Relaxed point defects in InNaCdI2Br2 (Pnma)

Each is one defect in a periodic cell, named by the atoms that it adds and removes. Nearby atoms may have rearranged, and its site needn't be the most stable one. Unless it was free, the lattice is the bulk crystal's, which may come from another functional.

I in place of one Na atom (Br24Cd12I25In12Na11, charge +2), loosely relaxed in r2SCAN:
84
Lattice="0 -13.0068 0 -14.0981 0 0 0 0 -15.5162" pbc="T T T"
Br -4.876 -11.976 -15.484
Br -5.549 -7.625 -15.154
Br -5.674 -3.158 -15.127
I -1.39 -11.983 -14.29
I -1.393 -7.622 -14.33
I -1.371 -3.306 -14.337
I -8.132 -11.466 -14.086
Na -8.308 -7.475 -14.116
Cd -13.389 -5.48 -13.694
Na -8.227 -3.035 -13.737
Cd -13.476 -9.828 -13.616
Cd -13.51 -1.17 -13.584
In -4.123 -9.839 -13.404
In -4.403 -5.409 -13.228
I -11.4 -3.3 -13.156
In -4.327 -1.069 -13.248
I -11.43 -7.67 -13.12
I -11.677 -12.041 -12.9
Br -7.405 -5.402 -12.251
Br -7.434 -9.587 -12.25
Br -7.218 -1.176 -11.882
Br -0.201 -5.461 -11.086
Br -0.332 -9.751 -11.027
Br -0.303 -1.224 -10.973
I -4.275 -12.001 -10.174
I -4.467 -7.687 -10.231
In -11.442 -9.816 -10.115
In -11.374 -5.461 -10.094
I -4.285 -3.464 -10.102
In -11.406 -1.15 -10.063
Cd -6.407 -5.466 -9.671
Cd -6.224 -9.935 -9.571
Cd -6.117 -1.258 -9.499
Na -1.039 -7.597 -9.258
Na -1.026 -11.975 -9.25
Na -1.02 -3.361 -9.199
I -8.41 -7.679 -9.076
I -8.345 -11.875 -8.775
I -8.406 -3.355 -8.757
Br -12.411 -11.946 -8.083
Br -12.414 -7.6 -8.096
Br -12.408 -3.372 -8.037
Br -1.676 -9.782 -7.323
Br -1.747 -5.504 -7.34
Br -1.646 -1.151 -7.296
I -5.528 -9.912 -6.588
I -5.807 -5.51 -6.611
I -5.536 -1.186 -6.619
Cd -7.462 -7.837 -6.382
Na -13.117 -9.758 -6.207
Na -13.194 -5.503 -6.197
Na -13.065 -1.138 -6.204
Cd -7.536 -12.12 -5.994
Cd -7.645 -3.203 -5.96
I -9.739 -1.098 -5.413
In -2.606 -11.982 -5.33
In -2.726 -7.65 -5.337
In -2.685 -3.317 -5.318
I -9.664 -9.208 -5.12
I -10.002 -5.31 -4.678
Br -13.896 -7.634 -4.366
Br -13.839 -3.306 -4.379
Br -13.774 -11.952 -4.344
Br -7.059 -11.859 -3.377
Br -6.443 -7.463 -3.448
Br -6.837 -3.191 -3.369
In -8.965 -7.191 -2.874
In -10.29 -11.846 -2.609
I -2.7 -9.758 -2.395
I -2.649 -1.166 -2.415
I -2.67 -5.443 -2.34
In -9.816 -2.862 -2.318
Cd -0.705 -7.627 -1.751
Cd -0.65 -3.296 -1.762
Cd -0.786 -11.953 -1.74
Na -5.96 -0.991 -1.62
Na -5.986 -9.818 -1.526
Na -5.733 -5.306 -1.506
I -12.837 -9.833 -1.068
Br -9.122 -9.072 -1.148
I -12.737 -5.474 -1.119
I -12.782 -1.093 -1.073
Br -8.698 -5.45 -0.837
Br -8.777 -0.553 -0.254

I in place of one Na atom (Br24Cd12I25In12Na11, charge -2), loosely relaxed in r2SCAN:
84
Lattice="0 -13.0068 0 -14.0981 0 0 0 0 -15.5162" pbc="T T T"
Br -4.625 -11.906 -15.506
Br -5.411 -7.67 -15.177
Br -5.418 -3.161 -15.174
I -8.131 -11.962 -14.9
I -1.276 -11.921 -14.245
I -1.362 -7.595 -14.25
I -1.36 -3.239 -14.248
Na -8.104 -7.672 -13.964
Na -8.119 -3.149 -13.978
Cd -13.37 -9.769 -13.61
Cd -13.413 -5.418 -13.604
Cd -13.365 -1.066 -13.608
In -4.259 -9.854 -13.272
In -4.299 -5.416 -13.262
In -4.267 -0.969 -13.274
I -11.409 -7.578 -13.019
I -11.402 -3.256 -13.022
I -11.469 -11.919 -12.908
Br -7.184 -5.414 -12.211
Br -7.064 -9.76 -12.108
Br -7.056 -1.084 -12.087
Br -0.215 -9.73 -10.975
Br -0.182 -5.417 -10.994
Br -0.211 -1.107 -10.974
I -4.184 -7.548 -10.174
I -4.176 -3.291 -10.172
I -4.175 -11.918 -10.044
In -11.296 -9.773 -10.044
In -11.265 -5.424 -9.972
In -11.293 -1.062 -10.044
Cd -6.173 -9.742 -9.579
Cd -6.218 -5.418 -9.621
Cd -6.156 -1.095 -9.564
Na -1.027 -11.923 -9.205
Na -1.061 -7.583 -9.227
Na -1.059 -3.253 -9.225
I -8.27 -7.616 -9.037
I -8.269 -3.226 -9.036
I -8.302 -11.92 -8.883
Br -12.419 -11.921 -8.078
Br -12.45 -7.605 -8.108
Br -12.446 -3.237 -8.109
Br -1.626 -5.417 -7.29
Br -1.636 -9.738 -7.247
Br -1.63 -1.1 -7.248
I -5.64 -5.426 -6.698
I -5.677 -9.744 -6.615
I -5.67 -1.102 -6.613
Na -13.032 -5.42 -6.169
Na -13.015 -9.752 -6.107
Cd -7.729 -7.602 -6.054
Cd -7.732 -3.247 -6.062
Na -13.003 -1.086 -6.111
I -9.727 -5.429 -5.994
Cd -7.884 -11.922 -5.937
I -9.77 -9.702 -5.425
I -9.762 -1.138 -5.424
In -2.786 -11.924 -5.324
In -2.787 -7.582 -5.336
In -2.784 -3.254 -5.338
Br -13.921 -11.926 -4.361
Br -13.88 -7.545 -4.354
Br -13.878 -3.292 -4.353
Br -6.876 -7.506 -3.457
Br -6.866 -3.348 -3.471
Br -6.859 -11.92 -3.417
In -9.921 -7.102 -2.683
In -9.92 -3.788 -2.71
I -2.701 -9.715 -2.414
I -2.7 -1.12 -2.409
I -2.731 -5.42 -2.263
In -9.836 -11.934 -1.827
Cd -0.789 -11.921 -1.728
Cd -0.743 -7.607 -1.73
Cd -0.742 -3.23 -1.728
Na -6.076 -5.419 -1.536
Na -6.489 -9.92 -1.295
Na -6.477 -0.924 -1.314
I -12.853 -9.755 -1.098
I -12.856 -1.082 -1.095
I -12.815 -5.415 -1.018
Br -9.206 -1.899 -0.859
Br -9.2 -8.966 -0.797
Br -8.68 -5.422 -0.285

I in place of one Na atom (Br24Cd12I25In12Na11, charge -1, atomic moments summing to 0.7 μB), relaxed in r2SCAN:
84
Lattice="0 -13.0068 0 -14.0981 0 0 0 0 -15.5162" pbc="T T T"
Br -4.81 -11.923 -15.395
Br -5.409 -7.695 -15.165
Br -5.41 -3.148 -15.159
I -8.453 -11.898 -15.082
I -1.338 -7.574 -14.269
I -1.338 -3.264 -14.266
I -1.322 -11.923 -14.248
Na -8.086 -7.726 -13.911
Na -8.085 -3.134 -13.904
Cd -13.412 -9.772 -13.58
Cd -13.368 -5.423 -13.608
Cd -13.41 -1.074 -13.578
In -4.248 -9.849 -13.232
In -4.283 -5.42 -13.227
In -4.251 -0.987 -13.23
I -11.39 -7.604 -13.034
I -11.387 -3.247 -13.034
I -11.541 -11.927 -12.805
Br -7.102 -9.844 -12.176
Br -7.185 -5.427 -12.217
Br -7.11 -0.999 -12.181
Br -0.267 -9.704 -10.961
Br -0.183 -5.421 -11.004
Br -0.268 -1.136 -10.959
I -4.217 -7.567 -10.176
I -4.219 -3.272 -10.179
I -4.226 -11.926 -10.044
In -11.345 -9.763 -10.02
In -11.305 -5.423 -9.966
In -11.345 -1.078 -10.023
Cd -6.222 -9.752 -9.63
Cd -6.221 -5.419 -9.634
Cd -6.227 -1.085 -9.634
Na -1.034 -11.923 -9.207
Na -1.068 -7.562 -9.206
Na -1.067 -3.279 -9.206
I -8.296 -7.618 -9.073
I -8.297 -3.221 -9.074
I -8.343 -11.922 -8.892
Br -12.432 -11.923 -8.053
Br -12.466 -7.591 -8.069
Br -12.464 -3.252 -8.071
Br -1.66 -5.418 -7.271
Br -1.649 -9.742 -7.243
Br -1.646 -1.1 -7.243
I -5.675 -5.42 -6.708
I -5.705 -9.742 -6.628
I -5.71 -1.104 -6.633
Na -13.031 -9.755 -6.106
Cd -7.736 -7.61 -6.131
Na -13.067 -5.42 -6.149
Cd -7.741 -3.238 -6.127
Na -13.025 -1.085 -6.101
Cd -7.864 -11.925 -5.976
I -9.737 -5.429 -5.948
I -9.752 -9.67 -5.373
I -9.754 -1.175 -5.371
In -2.776 -11.927 -5.317
In -2.777 -7.6 -5.33
In -2.775 -3.238 -5.329
Br -13.926 -11.923 -4.337
Br -13.88 -7.564 -4.33
Br -13.877 -3.277 -4.329
Br -6.847 -7.426 -3.465
Br -6.85 -3.406 -3.462
Br -6.903 -11.924 -3.415
In -9.58 -6.914 -2.588
In -9.592 -3.903 -2.58
I -2.716 -9.724 -2.362
I -2.713 -1.11 -2.353
I -2.681 -5.419 -2.277
In -9.95 -11.931 -2.186
Cd -0.794 -11.921 -1.708
Cd -0.719 -7.623 -1.714
Cd -0.714 -3.215 -1.713
Na -5.869 -5.419 -1.481
Na -6.351 -9.875 -1.399
Na -6.35 -0.965 -1.398
I -12.84 -9.784 -1.057
I -12.837 -1.055 -1.057
Br -9.172 -8.958 -0.96
I -12.756 -5.423 -1.036
Br -9.159 -1.873 -0.931
Br -8.514 -5.423 -0.188

I in place of one Cd atom (Br24Cd11I25In12Na12, charge +1), loosely relaxed in r2SCAN:
84
Lattice="0 -13.0068 0 -14.0981 0 0 0 0 -15.5162" pbc="T T T"
Br -5.417 -11.892 -15.225
Br -5.367 -7.575 -15.066
Br -5.352 -3.132 -15.006
I -1.298 -11.985 -14.455
I -1.379 -3.282 -14.44
I -1.398 -7.649 -14.184
Na -8.115 -11.917 -14.069
Na -8.088 -7.532 -13.904
Cd -13.337 -1.133 -13.887
Cd -13.317 -9.826 -13.835
Cd -13.404 -5.428 -13.781
Na -8.03 -3.128 -13.8
I -11.343 -11.976 -13.271
In -4.267 -9.808 -13.304
I -11.399 -3.297 -13.275
I -11.429 -7.606 -13.213
In -4.242 -0.97 -13.186
In -4.262 -5.379 -13.111
Br -7.317 -9.776 -12.226
Br -7.233 -5.441 -11.959
Br -7.181 -0.926 -12.031
Br -0.129 -1.162 -11.253
Br -0.091 -9.953 -11.2
Br -0.167 -5.387 -11.151
In -11.25 -9.842 -10.247
In -11.234 -5.431 -10.164
I -4.239 -3.314 -10.226
In -11.292 -1.19 -10.229
I -4.294 -7.573 -10.092
I -4.267 -11.876 -9.857
Cd -6.221 -9.706 -9.793
Na -0.888 -7.69 -9.685
Na -1.054 -3.198 -9.494
Cd -6.153 -1.171 -9.47
Na -0.921 -12.155 -9.439
Cd -6.329 -5.378 -9.387
I -8.39 -3.144 -8.903
I -8.205 -11.813 -8.788
I -8.237 -7.822 -8.636
Br -12.33 -12.052 -8.258
Br -12.397 -7.616 -8.27
Br -12.508 -3.34 -8.285
Br -1.314 -9.82 -7.641
Br -1.825 -5.782 -7.432
Br -1.586 -1.212 -7.399
I -5.441 -1.48 -6.652
I -5.938 -5.39 -6.514
Na -12.804 -9.931 -6.351
Na -13.012 -5.47 -6.318
Na -12.978 -1.213 -6.204
I -7.411 -11.44 -6.049
In -2.233 -7.939 -6.044
Cd -7.884 -2.978 -5.887
I -4.661 -8.984 -5.786
Cd -8.216 -7.366 -5.722
In -2.891 -12.221 -5.45
I -9.967 -5.139 -5.442
In -2.943 -3.338 -5.326
I -9.989 -1.161 -5.079
I -10.291 -9.228 -4.85
Br -0.12 -7.749 -4.551
Br -13.961 -11.954 -4.52
Br -13.985 -3.413 -4.492
Br -6.766 -11.656 -3.367
Br -7.062 -7.409 -3.258
Br -6.885 -3.225 -3.293
In -9.916 -11.837 -2.452
I -2.881 -5.531 -2.451
I -2.793 -1.163 -2.498
I -2.789 -9.881 -2.259
In -9.864 -3.262 -2.254
In -9.936 -7.387 -2.025
Cd -0.716 -11.967 -1.896
Cd -0.841 -3.351 -1.892
Cd -1.043 -7.659 -1.575
Na -6.072 -1.074 -1.56
Na -6.095 -9.551 -1.521
Na -6.064 -5.318 -1.442
I -12.855 -9.688 -1.261
I -12.833 -1.147 -1.313
I -12.981 -5.541 -1.25
Br -8.76 -9.673 -0.357
Br -8.73 -1.063 -0.401
Br -8.611 -5.286 -0.093

I in place of one Cd atom (Br24Cd11I25In12Na12, charge +3), relaxed in r2SCAN:
84
Lattice="0 -13.0068 0 -14.0981 0 0 0 0 -15.5162" pbc="T T T"
Br -5.515 -12.051 -15.172
Br -5.46 -3.281 -15.085
Br -5.477 -7.73 -14.956
I -1.393 -11.88 -14.561
I -1.329 -7.488 -14.495
I -1.427 -3.173 -14.363
Na -8.161 -11.891 -13.902
Cd -13.357 -9.68 -13.85
Na -8.165 -3.341 -13.857
Cd -13.405 -5.348 -13.787
Cd -13.444 -0.994 -13.812
Na -8.132 -7.8 -13.75
I -11.418 -11.88 -13.26
I -11.387 -7.495 -13.26
I -11.481 -3.173 -13.215
In -4.296 -1.114 -13.229
In -4.274 -9.884 -13.133
In -4.294 -5.472 -13.099
Br -7.409 -1.115 -12.225
Br -7.352 -5.477 -12.064
Br -7.23 -9.914 -11.982
Br -0.191 -9.71 -11.278
Br -0.238 -0.959 -11.173
Br -0.235 -5.353 -11.149
In -11.385 -1.028 -10.255
In -11.338 -9.626 -10.195
I -4.285 -7.572 -10.231
In -11.327 -5.347 -10.189
I -4.405 -3.371 -10.148
I -4.33 -12.06 -9.908
Cd -6.263 -1.189 -9.786
Na -1.06 -7.618 -9.541
Cd -6.384 -5.55 -9.479
Na -0.957 -11.749 -9.419
Cd -6.188 -9.712 -9.445
Na -1.004 -3.147 -9.443
I -8.328 -12.012 -8.915
I -8.424 -7.639 -8.783
I -8.317 -3.057 -8.641
Br -12.549 -7.409 -8.255
Br -12.348 -11.827 -8.238
Br -12.417 -3.2 -8.178
Br -1.594 -9.63 -7.468
Br -1.373 -0.946 -7.366
Br -2.021 -4.79 -7.041
I -5.392 -9.535 -6.662
I -5.851 -5.608 -6.51
Na -13.033 -9.62 -6.303
Na -13.153 -5.32 -6.295
Na -12.753 -0.947 -6.255
I -7.734 -12.345 -6.179
I -4.935 -1.727 -6.201
Cd -7.713 -3.463 -5.873
Cd -7.655 -7.968 -5.816
In -2.355 -2.609 -5.561
In -2.821 -11.595 -5.493
In -2.819 -7.526 -5.333
I -10.03 -9.427 -5.156
I -9.782 -5.421 -4.715
Br -13.848 -11.839 -4.507
Br -13.892 -7.462 -4.478
Br -14.039 -3.096 -4.516
I -10.035 -1.69 -4.437
Br -6.989 -12.167 -3.434
Br -6.832 -7.679 -3.213
Br -6.662 -3.442 -3.246
I -2.77 -1.237 -2.833
In -9.975 -11.78 -2.53
I -2.717 -9.734 -2.478
I -2.726 -5.342 -2.503
In -9.196 -3.525 -2.453
In -9.959 -7.795 -2.29
Cd -0.616 -11.786 -1.933
Cd -0.712 -7.476 -1.9
Cd -0.784 -3.228 -1.696
Na -6.045 -9.866 -1.531
Na -6.011 -1.153 -1.516
Na -5.775 -5.637 -1.392
I -12.751 -9.641 -1.25
I -12.746 -5.242 -1.273
I -12.875 -1.043 -1.272
Br -8.956 -1.565 -0.679
Br -8.785 -5.271 -0.543
Br -8.725 -9.861 -0.346

I in place of one Cd atom (Br24Cd11I25In12Na12, charge -1), loosely relaxed in r2SCAN:
84
Lattice="0 -13.0068 0 -14.0981 0 0 0 0 -15.5162" pbc="T T T"
Br -5.288 -7.511 -15.171
Br -5.201 -3.339 -15.098
Br -5.234 -11.891 -14.85
I -1.272 -11.892 -14.364
I -1.254 -7.57 -14.375
I -1.26 -3.243 -14.372
Na -8.018 -7.521 -14.089
Na -7.932 -3.286 -14.005
Na -7.999 -11.928 -13.842
Cd -13.325 -9.744 -13.737
Cd -13.32 -5.396 -13.726
Cd -13.332 -1.07 -13.736
I -11.338 -7.574 -13.178
I -11.334 -3.231 -13.169
I -11.365 -11.914 -13.125
In -4.158 -9.686 -13.074
In -4.183 -5.459 -13.124
In -4.066 -1.111 -13.061
Br -7.107 -9.568 -12.317
Br -6.985 -1.266 -12.298
Br -7.18 -5.471 -12.194
Br -0.236 -9.739 -11.133
Br -0.228 -5.419 -11.128
Br -0.234 -1.076 -11.132
I -4.285 -3.387 -10.215
I -4.35 -11.939 -10.139
In -11.344 -9.743 -10.098
In -11.365 -5.418 -10.103
In -11.363 -1.101 -10.103
I -4.438 -7.703 -9.927
I -8.474 -12.004 -9.73
Cd -6.527 -9.836 -9.626
Cd -6.35 -5.462 -9.562
Cd -6.353 -1.123 -9.606
Na -1.096 -11.916 -9.319
Na -1.139 -7.591 -9.324
Na -1.1 -3.253 -9.322
I -8.391 -3.31 -8.989
I -8.528 -7.603 -8.928
Br -12.461 -11.904 -8.169
Br -12.558 -7.547 -8.206
Br -12.511 -3.265 -8.163
Br -1.811 -9.771 -7.372
Br -1.736 -5.437 -7.355
Br -1.707 -1.086 -7.374
I -5.525 -1.454 -6.806
I -6.184 -9.979 -6.586
I -5.821 -5.625 -6.587
Na -13.217 -9.721 -6.255
Na -13.168 -1.051 -6.257
Na -13.087 -5.419 -6.221
I -8.292 -12.035 -5.997
Cd -7.61 -3.303 -5.987
Cd -8.093 -7.604 -5.901
I -9.952 -1.279 -5.476
In -2.958 -11.955 -5.359
In -2.868 -7.604 -5.397
I -9.804 -5.195 -5.371
In -2.817 -3.272 -5.413
I -10.358 -9.156 -5.017
Br -13.997 -11.908 -4.457
Br -14.066 -7.536 -4.455
Br -13.846 -3.226 -4.433
Br -6.968 -7.614 -3.342
Br -6.813 -3.159 -3.335
Br -6.17 -11.911 -3.039
In -9.081 -11.851 -2.632
I -2.697 -5.399 -2.369
I -2.646 -1.085 -2.353
I -2.677 -9.75 -2.346
In -9.911 -7.585 -2.22
In -9.752 -3.155 -2.23
Cd -0.662 -11.904 -1.809
Cd -0.713 -7.586 -1.801
Cd -0.662 -3.221 -1.828
Na -5.979 -5.41 -1.617
Na -5.883 -9.692 -1.397
Na -5.824 -1.095 -1.338
I -12.71 -9.756 -1.2
I -12.743 -5.383 -1.205
I -12.698 -1.025 -1.175
Br -8.625 -9.785 -0.36
Br -8.63 -5.291 -0.361
Br -8.571 -1.069 -0.325

I in place of one Cd atom (Br24Cd11I25In12Na12, charge -3), relaxed in r2SCAN:
84
Lattice="0 -13.0068 0 -14.0981 0 0 0 0 -15.5162" pbc="T T T"
Br -5.205 -7.624 -15.069
Br -5.198 -3.22 -15.074
Br -5.314 -11.922 -14.919
I -1.464 -11.923 -14.573
I -1.32 -7.549 -14.404
I -1.318 -3.289 -14.401
Na -7.912 -7.554 -13.955
Na -7.905 -3.283 -13.956
Na -7.931 -11.924 -13.81
Cd -13.557 -9.741 -13.784
Cd -13.554 -1.097 -13.783
Cd -13.285 -5.419 -13.744
I -11.709 -11.922 -13.393
I -11.404 -7.635 -13.199
I -11.405 -3.203 -13.199
In -4.084 -9.711 -12.965
In -4.073 -1.13 -12.969
In -4.121 -5.421 -12.944
Br -6.878 -9.442 -12.13
Br -6.859 -1.405 -12.135
Br -7.124 -5.42 -12.037
Br -0.432 -9.788 -11.16
Br -0.435 -1.049 -11.163
Br -0.14 -5.42 -11.142
I -9.07 -11.943 -10.911
In -11.474 -9.726 -10.16
I -4.105 -7.531 -10.157
I -4.096 -3.309 -10.162
In -11.477 -1.128 -10.157
In -11.308 -5.424 -10.066
I -4.655 -11.922 -9.9
Cd -6.007 -5.412 -9.502
Cd -6.973 -10.134 -9.345
Na -1.065 -7.587 -9.286
Na -1.065 -3.252 -9.287
Cd -6.977 -0.702 -9.343
Na -1.13 -11.923 -9.201
I -8.373 -7.639 -8.869
I -8.368 -3.201 -8.872
Br -12.459 -11.924 -8.198
Br -12.461 -7.519 -8.126
Br -12.464 -3.328 -8.122
I -8.161 -11.913 -7.38
Br -1.616 -5.42 -7.407
Br -1.64 -9.731 -7.313
Br -1.636 -1.11 -7.312
I -5.458 -9.389 -6.569
I -5.742 -5.42 -6.584
I -5.46 -1.451 -6.575
Na -13.028 -9.75 -6.172
Na -13.025 -5.422 -6.173
Na -13.023 -1.092 -6.167
Cd -7.748 -7.728 -5.812
Cd -7.745 -3.113 -5.809
In -2.86 -7.544 -5.468
In -2.856 -3.294 -5.469
In -3.388 -11.924 -5.437
I -9.643 -5.416 -5.372
I -9.941 -1.346 -5.054
I -9.944 -9.49 -5.047
Br -13.903 -11.925 -4.475
Br -13.827 -7.555 -4.423
Br -13.828 -3.289 -4.422
Br -6.486 -11.925 -3.255
Br -6.795 -7.554 -3.184
Br -6.794 -3.281 -3.183
In -9.355 -11.924 -2.622
I -2.723 -9.738 -2.478
I -2.722 -1.105 -2.473
I -2.675 -5.423 -2.309
In -9.779 -7.592 -2.224
In -9.775 -3.24 -2.223
Cd -0.697 -11.925 -1.94
Cd -0.698 -7.608 -1.879
Cd -0.698 -3.237 -1.876
Na -5.941 -9.805 -1.406
Na -5.924 -5.419 -1.382
Na -5.935 -1.034 -1.401
I -12.779 -9.729 -1.237
I -12.747 -5.422 -1.164
I -12.779 -1.113 -1.232
Br -8.646 -9.741 -0.262
Br -8.644 -1.097 -0.259
Br -8.592 -5.417 -0.179

I in place of one Cd atom (Br24Cd11I25In12Na12, charge -2, atomic moments summing to 0.7 μB), relaxed in r2SCAN:
84
Lattice="0 -13.0068 0 -14.0981 0 0 0 0 -15.5162" pbc="T T T"
Br -5.282 -7.623 -15.033
Br -5.282 -3.208 -15.032
Br -5.356 -11.924 -14.948
I -1.504 -11.925 -14.57
I -1.355 -7.545 -14.426
I -1.349 -3.295 -14.421
Na -7.983 -7.513 -13.907
Na -7.979 -3.318 -13.905
Na -7.963 -11.92 -13.787
Cd -13.583 -9.744 -13.812
Cd -13.306 -5.422 -13.761
Cd -13.58 -1.1 -13.809
I -11.718 -11.927 -13.384
I -11.404 -7.644 -13.249
I -11.401 -3.199 -13.245
In -4.116 -9.704 -12.959
In -4.121 -1.13 -12.958
In -4.172 -5.418 -12.886
Br -6.946 -9.449 -12.185
Br -6.95 -1.382 -12.165
Br -7.193 -5.417 -11.96
Br -0.462 -9.77 -11.191
Br -0.113 -5.423 -11.158
Br -0.447 -1.068 -11.187
I -9.113 -11.911 -10.861
In -11.52 -9.696 -10.202
In -11.505 -1.136 -10.198
I -4.157 -7.552 -10.137
In -11.29 -5.423 -10.065
I -4.154 -3.28 -10.136
I -4.706 -11.915 -9.92
Cd -6.017 -5.414 -9.452
Cd -7.025 -10.152 -9.395
Cd -6.986 -0.71 -9.365
Na -1.083 -11.923 -9.269
Na -1.071 -7.577 -9.314
Na -1.065 -3.263 -9.318
I -8.358 -7.682 -8.754
I -8.36 -3.175 -8.761
Br -12.428 -11.922 -8.21
Br -12.443 -7.521 -8.114
Br -12.441 -3.318 -8.122
Br -1.621 -5.418 -7.453
I -8.11 -11.933 -7.372
Br -1.605 -9.748 -7.357
Br -1.602 -1.093 -7.358
I -5.409 -9.43 -6.456
I -5.699 -5.424 -6.541
I -5.409 -1.421 -6.472
Na -13.005 -9.754 -6.19
Na -13.067 -5.419 -6.195
Na -13.002 -1.085 -6.195
Cd -7.638 -7.742 -5.748
Cd -7.644 -3.103 -5.747
In -3.019 -11.923 -5.521
In -2.856 -7.545 -5.476
In -2.842 -3.298 -5.476
I -9.613 -5.422 -5.322
I -9.835 -9.658 -4.834
I -9.843 -1.189 -4.835
Br -13.926 -11.925 -4.49
Br -13.765 -7.569 -4.419
Br -13.765 -3.273 -4.419
Br -6.491 -11.924 -3.278
Br -6.817 -7.537 -3.115
Br -6.817 -3.296 -3.115
In -9.084 -11.924 -2.671
I -2.724 -9.738 -2.497
I -2.724 -1.107 -2.498
In -9.858 -7.511 -2.271
I -2.683 -5.42 -2.344
In -9.863 -3.327 -2.265
Cd -0.716 -11.927 -1.925
Cd -0.712 -7.607 -1.901
Cd -0.71 -3.24 -1.899
Na -5.86 -9.765 -1.396
Na -5.864 -1.07 -1.396
Na -5.921 -5.418 -1.329
I -12.791 -9.744 -1.246
I -12.77 -5.424 -1.173
I -12.793 -1.105 -1.243
Br -8.712 -9.952 -0.53
Br -8.717 -0.886 -0.522
Br -8.626 -5.416 -0.162

I in place of one In atom (Br24Cd12I25In11Na12, charge +2), relaxed in r2SCAN:
84
Lattice="0 -13.0068 0 -14.0981 0 0 0 0 -15.5162" pbc="T T T"
Br -5.414 -3.44 -15.28
Br -5.377 -12.022 -15.206
Br -5.393 -7.658 -15.243
I -1.302 -11.799 -14.466
I -1.362 -3.2 -14.449
I -1.423 -7.522 -14.159
Na -8.088 -12.028 -14.015
Na -8.105 -7.691 -13.998
Na -8.133 -3.408 -14.02
Cd -13.373 -0.968 -13.691
Cd -13.426 -5.314 -13.604
Cd -13.411 -9.729 -13.523
In -4.33 -9.834 -13.268
In -4.341 -1.227 -13.315
In -4.382 -5.502 -13.21
I -11.448 -3.193 -13.051
I -11.396 -11.849 -12.997
I -11.487 -7.51 -13.021
Br -7.331 -1.254 -12.262
Br -7.311 -9.85 -12.235
Br -7.291 -5.568 -12.174
Br -0.311 -0.996 -11.172
Br -0.336 -9.648 -10.962
Br -0.358 -5.344 -11.036
I -4.423 -12.125 -10.447
I -4.329 -7.737 -10.149
In -11.413 -5.347 -10.095
I -4.399 -3.406 -10.127
In -11.382 -0.982 -10.063
In -11.385 -9.686 -10.028
Cd -6.268 -9.945 -9.705
Cd -6.466 -1.294 -9.679
Cd -6.365 -5.596 -9.562
Na -1.225 -3.12 -9.51
Na -1.202 -11.919 -9.445
Na -1.144 -7.427 -9.209
I -8.511 -3.473 -9.001
I -8.348 -12.032 -8.938
I -8.304 -7.834 -8.874
Br -12.659 -11.795 -8.158
Br -12.682 -3.098 -8.21
Br -12.516 -7.471 -8.109
Br -1.515 -1.124 -7.264
Br -1.701 -5.28 -6.877
I -3.275 -12.037 -6.709
Br -1.762 -8.924 -6.686
I -5.93 -1.463 -6.705
I -5.416 -10.115 -6.622
I -5.754 -5.635 -6.607
Na -12.878 -5.154 -6.29
Na -12.884 -9.659 -6.171
Na -12.927 -0.931 -6.092
Cd -7.763 -12.169 -5.993
Cd -7.917 -7.534 -5.95
Cd -7.91 -3.436 -6.017
I -9.616 -9.874 -5.49
I -9.878 -5.472 -5.369
I -9.837 -1.182 -5.381
In -2.962 -2.851 -5.081
In -1.708 -7.097 -4.938
Br -13.364 -11.77 -4.276
Br -13.31 -7.319 -4.27
Br -13.902 -3.152 -4.323
Br -6.804 -12.071 -3.428
Br -6.871 -7.749 -3.434
Br -6.927 -3.396 -3.395
I -2.803 -5.603 -2.852
I -2.365 -9.466 -2.705
In -9.783 -11.987 -2.439
In -9.827 -7.722 -2.331
In -9.84 -3.288 -2.335
I -2.548 -0.904 -2.326
Cd -0.476 -11.81 -1.9
Cd -0.462 -2.927 -1.719
Na -6.048 -9.87 -1.609
Na -6.232 -5.577 -1.608
Na -6.038 -1.217 -1.613
Cd -0.551 -7.668 -1.356
I -12.862 -5.373 -1.072
I -12.594 -9.683 -0.954
I -12.545 -0.958 -1.023
Br -8.703 -9.829 -0.423
Br -8.856 -5.559 -0.386
Br -8.695 -1.176 -0.433
